Relaxed point defects in Mg3Hf3Ni15Si7 (R3m)

Each is one defect in a periodic cell, named by the atoms that it adds and removes. Nearby atoms may have rearranged, and its site needn't be the most stable one. Unless it was free, the lattice is the bulk crystal's, which may come from another functional.

One interstitial He atom (HeHf6Mg6Ni30Si14), relaxed in r2SCAN with the lattice free:
57
Lattice="-7.9799 0 0 -11.9698 -6.9108 0 -7.9799 4.6072 13.0151" pbc="T T T"
Ni -17.274 -5.366 1.087
Ni -14.646 -5.366 1.087
Ni -7.98 -3.09 1.087
Mg -11.97 -4.813 1.362
Mg -9.796 -1.049 1.362
Mg -6.164 -1.049 1.362
Ni -13.911 -3.424 2.509
Ni -10.029 -3.424 2.509
Ni -3.99 -0.062 2.509
Ni -15.96 -4.607 3.22
Si -11.97 -2.304 3.165
Si -7.98 -2.272 3.215
Ni -7.98 0 3.248
Si -9.947 1.136 3.215
Si -6.013 1.136 3.215
Ni -19.95 -4.471 3.986
Ni -13.846 -1.22 3.986
Ni -10.093 -1.22 3.986
Hf -17.58 -3.672 5.161
Hf -14.34 -3.672 5.161
Hf -11.97 0.433 5.161
Ni -15.96 -1.461 5.396
Ni -9.245 0.73 5.396
Ni -6.715 0.73 5.396
Ni -11.97 -2.304 5.507
Si -19.95 -4.578 6.455
Si -13.94 -1.166 6.455
Si -10 -1.166 6.455
Ni -21.24 -3.049 7.605
Ni -18.659 -3.049 7.605
Ni -11.97 -0.813 7.605
Mg -15.96 -2.722 7.77
Mg -13.603 1.361 7.77
Mg -10.337 1.361 7.77
Ni -17.884 -1.111 8.965
Ni -14.035 -1.111 8.965
Ni -7.98 2.222 8.965
Si -21.973 -3.472 9.706
Si -17.927 -3.472 9.706
Si -15.96 0 9.662
Si -11.97 0.032 9.706
Ni -19.95 -2.304 9.783
Ni -11.97 2.304 9.796
Ni -23.94 -2.175 10.449
Ni -17.844 1.088 10.449
Ni -14.076 1.088 10.449
Hf -21.666 -1.313 11.569
Hf -18.234 -1.313 11.569
Hf -15.96 2.626 11.569
Ni -19.95 0.824 11.907
Ni -13.251 3.043 11.907
Ni -10.689 3.043 11.907
Ni -15.96 0 12.019
Si -23.94 -2.282 12.977
He -19.95 -2.304 12.957
Si -17.936 1.141 12.977
Si -13.984 1.141 12.977
